Relaxed surfaces of LaBrI2 (Cmc21)

Miller indices refer to the conventional cell with roughly a = 4.3 Å, b = 13.9 Å, c = 9.5 Å. A slab's termination, or an adsorbate's site, needn't be the most stable one. Unless it was free, the lattice is the bulk crystal's, which may come from another functional.

A (010) slab (4 Br, 8 I and 4 La atoms), relaxed in r2SCAN+rVV10:
16
Lattice="4.3799 0 0 0 9.7032 0 0 0 27.3161" pbc="T T F"
I 0 7.139 7.755
I 2.19 0.702 8.549
Br 2.19 4.242 8.988
La 2.19 7.335 10.06
La 0 2.483 10.272
Br 0 9.107 11.358
I 0 5.534 11.744
I 2.19 2.329 12.585
I 2.19 7.181 14.731
I 0 0.683 15.572
Br 0 4.255 15.958
La 0 7.334 17.044
La 2.19 2.483 17.256
Br 2.19 9.094 18.328
I 2.19 5.554 18.767
I 0 2.288 19.561

A (041) slab (8 Br, 16 I and 8 La atoms), relaxed in r2SCAN+rVV10 with the first 15 atoms held:
32
Lattice="4.3799 0 0 2.1899 20.5994 0 0 0 30.8636" pbc="T T F"
I 4.38 0.306 12.254
La 4.38 5.842 12.883
I 4.38 9.195 13.281
Br 4.38 18.519 14.328
La 2.19 1.228 14.387
Br 4.38 3.316 15.019
I 2.19 6.476 15.119
I 4.38 15.033 15.215
I 2.19 11.764 15.508
La 2.19 17.3 16.138
I 4.38 0.053 16.535
Br 4.38 9.378 17.582
La 4.38 12.686 17.641
Br 2.19 14.774 18.273
I 4.38 17.934 18.373
Br 2.19 16.394 8.185
I 2.19 12.743 8.656
I 4.38 9.427 9.01
La 4.38 14.966 9.698
Br 2.19 7.085 11.09
La 2.19 10.363 11.121
Br 4.38 12.495 11.759
I 2.19 3.599 11.896
I 2.19 15.821 11.887
I 4.38 5.893 18.476
I 2.19 2.544 18.845
La 2.19 8.175 19.426
I 2.19 11.559 19.829
La 4.38 3.627 20.939
Br 2.19 5.687 21.557
I 4.38 8.796 21.653
I 2.19 2.164 22.809

A (021) slab (6 Br, 12 I and 6 La atoms), relaxed in r2SCAN+rVV10 with the first 12 atoms held:
24
Lattice="4.3799 0 0 2.1899 11.9112 0 0 0 33.5933" pbc="T T F"
I 2.19 6.585 13.448
I 2.19 1.392 14.518
La 4.38 8.054 15.248
Br 2.19 10.236 15.285
Br 4.38 4.857 16.095
I 2.19 7.512 17.635
I 4.38 1.744 17.9
La 2.19 4.178 18.168
I 4.38 10.592 19.075
I 4.38 5.398 20.146
La 4.38 0.15 20.875
Br 2.19 2.331 20.913
I 4.38 2.838 7.827
Br 4.38 6.198 9.604
La 2.19 4.122 9.789
Br 2.19 0.934 10.477
I 4.38 3.515 12.134
I 4.38 9.668 12.197
La 4.38 0.192 12.548
Br 2.19 8.851 21.622
I 4.38 11.514 23.279
La 4.38 8.081 23.63
I 2.19 5.7 23.724
I 2.19 9.116 25.738

A (001) slab (4 Br, 8 I and 4 La atoms), relaxed in r2SCAN+rVV10 with the first 6 atoms held:
16
Lattice="4.3799 0 0 2.1899 6.9083 0 0 0 33.777" pbc="T T F"
La 2.19 3.52 14.427
I 4.38 5.838 14.58
I 4.38 1.89 16.254
Br 2.19 4.684 17.523
La 4.38 3.389 19.279
I 2.19 1.07 19.431
Br 2.19 4.462 7.822
I 2.19 1.094 9.511
La 4.38 3.462 9.638
I 2.19 5.08 11.445
Br 4.38 2.221 12.63
I 2.19 5.029 21.101
Br 4.38 2.198 22.341
La 2.19 3.477 24.088
I 4.38 5.844 24.376
I 4.38 2.269 26.117

A (011) slab (6 Br, 12 I and 6 La atoms), relaxed in r2SCAN+rVV10 with the first 11 atoms held:
24
Lattice="4.3799 0 0 0 16.8835 0 0 0 30.2911" pbc="T T F"
La 0 12.722 12.998
La 0 4.388 13.073
I 2.19 2.004 13.631
I 2.19 6.197 14.53
Br 0 9.99 14.862
I 2.19 13.006 15.43
I 0 16.391 15.761
Br 0 3.561 16.276
La 2.19 1.492 16.968
La 2.19 10.041 17.043
I 0 7.657 17.602
I 0 5.183 7.74
Br 0 8.943 8.191
La 2.19 7.083 9.119
Br 2.19 4.35 10.881
I 0 7.376 11.533
I 2.19 10.85 11.571
Br 2.19 14.601 12.116
I 0 11.683 18.703
Br 2.19 15.645 18.78
I 0 1.832 19.416
La 0 15.66 20.946
I 2.19 13.468 21.861
I 2.19 0.486 22.557
